Relaxed structures: P42/mnm MoO2(100) on I41md TaP(001)

5 cells of MoO2(100) on 6 of TaP(001), with [01-2] along [2-10]; the film is strained by +1.9% and −2.5% in the plane and +0.4% along its normal. The learned potential PET-MAD placed the film on the substrate, for up to three pairs of terminations. DFT then relaxed up to 6 Å on each side of the interface, with the rest of the substrate held and the rest of the film rigid, and the same atoms of each slab alone.

The interface (25 Mo, 50 O, 30 P and 30 Ta atoms), relaxed in r2SCAN+rVV10:
135
Lattice="3.3177 6.6354 0 -6.6354 6.6354 0 0 0 40.32" pbc="T T F"
P -1.655 4.965 7.25
P 1.663 4.965 7.25
P -4.973 8.282 7.25
P -1.655 8.282 7.25
P 1.663 8.282 7.25
P -1.655 11.6 7.25
Ta 0.007 3.305 8.165
Ta -3.311 6.622 8.165
Ta 0.007 6.622 8.165
Ta -3.311 9.94 8.165
Ta 0.007 9.94 8.165
Ta -3.311 13.258 8.165
P 0.003 1.648 10.104
P -3.315 4.966 10.104
P 0.003 4.966 10.104
P -3.315 8.284 10.104
P 0.003 8.284 10.104
P -3.315 11.601 10.104
Ta -1.658 3.307 11.071
Ta -4.976 6.625 11.071
Ta -1.658 6.625 11.071
Ta 1.66 6.625 11.071
Ta -4.976 9.943 11.071
Ta -1.658 9.943 11.071
P 0 0 12.946
P -3.318 3.318 12.946
P 0 3.318 12.946
P -3.318 6.635 12.946
P 0 6.635 12.946
P -3.318 9.953 12.946
Ta -1.659 1.659 13.889
Ta -4.976 4.976 13.889
Ta -1.659 4.977 13.889
Ta 1.659 4.976 13.889
Ta -4.976 8.294 13.889
Ta -1.659 8.294 13.889
P -1.641 3.309 15.785
P 1.637 3.324 15.786
P -4.986 6.639 15.779
P -1.642 6.638 15.778
P 1.649 6.636 15.792
P -1.665 9.948 15.769
Ta -3.298 4.968 16.686
Ta -0.007 4.979 16.749
Ta -3.321 8.306 16.718
Ta 0.005 8.301 16.737
Ta -3.334 11.608 16.724
Ta -0.008 1.65 16.754
P -4.898 4.964 18.534
P -1.757 4.971 18.624
P -1.701 8.295 18.576
P -4.93 8.38 18.641
P 1.68 4.972 18.675
P 1.655 8.261 18.677
Ta -6.52 6.607 19.49
Ta -0.043 3.278 19.617
Ta -0.103 6.621 19.57
Ta -3.348 6.672 19.586
Ta -3.188 10.031 19.644
Ta -0.026 9.96 19.656
O -0.169 5.197 21.014
O -5.134 6.616 21.042
O -1.56 10.407 21.034
O -0.417 8 21.057
O 0.947 2.857 21.32
Mo -1.637 6.404 21.924
Mo -2.971 11.737 21.868
Mo -0.067 1.202 21.957
Mo -0.838 3.525 22.11
Mo -2.141 8.754 22.066
O -2.266 4.735 22.924
O 2.393 6.074 22.928
O -1.618 1.977 22.957
O -3.015 7.291 23.016
O -3.509 9.979 22.989
O -4.989 5.302 23.379
O -0.333 6.668 23.435
O 0.444 4.069 23.531
O -5.502 8.017 23.506
O -0.86 9.337 23.464
Mo -3.556 4.414 24.402
Mo 1.105 5.77 24.434
Mo -4.802 9.651 24.431
Mo -4.204 6.785 24.458
Mo 0.459 8.157 24.461
O -2.18 3.24 25.431
O -2.787 5.888 25.524
O 1.876 7.261 25.522
O -3.499 8.558 25.467
O -4.137 11.214 25.468
O 0.543 2.596 25.875
O -0.128 5.266 25.888
O -5.461 6.544 25.897
O -0.811 7.879 25.893
O -1.485 10.562 25.863
Mo -0.192 0.985 26.906
Mo -0.855 3.639 26.906
Mo -1.519 6.293 26.906
Mo -2.182 8.948 26.906
Mo -2.846 11.602 26.906
O -1.532 2.048 27.996
O -2.196 4.702 27.996
O 2.449 6.029 27.996
O -2.859 7.356 27.996
O -3.523 10.01 27.996
O 0.446 4.045 28.327
O -4.862 5.372 28.327
O -0.217 6.699 28.327
O -5.525 8.026 28.327
O -0.881 9.353 28.327
Mo -3.496 4.313 29.338
Mo 1.149 5.64 29.338
Mo -4.159 6.967 29.338
Mo 0.485 8.294 29.338
Mo -4.823 9.621 29.338
O -2.163 3.25 30.498
O -2.826 5.904 30.498
O 1.819 7.232 30.498
O -3.49 8.559 30.498
O -4.153 11.213 30.498
O 0.56 2.595 30.891
O -0.104 5.249 30.891
O -5.412 6.576 30.891
O -0.767 7.903 30.891
O -1.431 10.558 30.891
Mo -0.208 0.976 31.774
Mo -0.872 3.63 31.774
Mo -1.535 6.285 31.774
Mo -2.199 8.939 31.774
Mo -2.862 11.593 31.774
O -0.693 2.27 33.1
O -1.357 4.924 33.1
O -2.02 7.578 33.1
O -2.684 10.232 33.1
O -3.347 12.886 33.1

The strained slab of P42/mnm MoO2(100) alone (25 Mo and 50 O atoms), relaxed in r2SCAN+rVV10:
75
Lattice="3.3177 6.6354 0 -6.6354 6.6354 0 0 0 25.6" pbc="T T F"
O -0.441 2.354 6.581
O -1.781 7.616 6.557
O -6.218 6.308 6.666
O -2.133 10.418 6.706
O -0.271 5.192 7.06
Mo -0.731 3.563 7.931
Mo -1.485 6.395 7.913
Mo -2.198 8.947 7.935
Mo -0.245 0.947 7.965
Mo -2.804 11.641 8.058
O -2.235 4.653 8.679
O -1.701 1.989 8.773
O 2.265 5.97 8.778
O -3.031 7.347 8.779
O -3.663 9.966 8.76
O -0.95 9.329 9.224
O -4.807 5.351 9.296
O -0.32 6.725 9.341
O -5.618 7.967 9.269
O 0.426 3.947 9.375
Mo -3.461 4.168 10.363
Mo 1.073 5.66 10.392
Mo -4.191 7.088 10.384
Mo 0.458 8.328 10.383
Mo -4.826 9.483 10.396
O -2.81 5.885 11.323
O -2.074 3.245 11.407
O 1.852 7.229 11.371
O -3.411 8.561 11.426
O -4.143 11.197 11.351
O 0.539 2.557 11.807
O -0.14 5.243 11.786
O -5.44 6.578 11.778
O -0.79 7.899 11.807
O -1.45 10.533 11.754
Mo -0.177 0.982 12.832
Mo -0.84 3.636 12.832
Mo -1.504 6.291 12.832
Mo -2.167 8.945 12.832
Mo -2.831 11.599 12.832
O -1.517 2.045 13.922
O -2.181 4.699 13.922
O 2.464 6.026 13.922
O -2.845 7.353 13.922
O -3.508 10.007 13.922
O 0.461 4.042 14.253
O -4.847 5.369 14.253
O -0.202 6.696 14.253
O -5.511 8.023 14.253
O -0.866 9.35 14.253
Mo -3.481 4.31 15.264
Mo 1.164 5.637 15.264
Mo -4.145 6.964 15.264
Mo 0.5 8.291 15.264
Mo -4.808 9.618 15.264
O -2.148 3.248 16.424
O -2.811 5.902 16.424
O 1.833 7.229 16.424
O -3.475 8.556 16.424
O -4.138 11.21 16.424
O 0.575 2.592 16.817
O -0.089 5.246 16.817
O -5.397 6.574 16.817
O -0.752 7.901 16.817
O -1.416 10.555 16.817
Mo -0.193 0.973 17.7
Mo -0.857 3.627 17.7
Mo -1.52 6.282 17.7
Mo -2.184 8.936 17.7
Mo -2.847 11.59 17.7
O -0.678 2.267 19.026
O -1.342 4.921 19.026
O -2.005 7.575 19.026
O -2.669 10.229 19.026
O -3.332 12.884 19.026
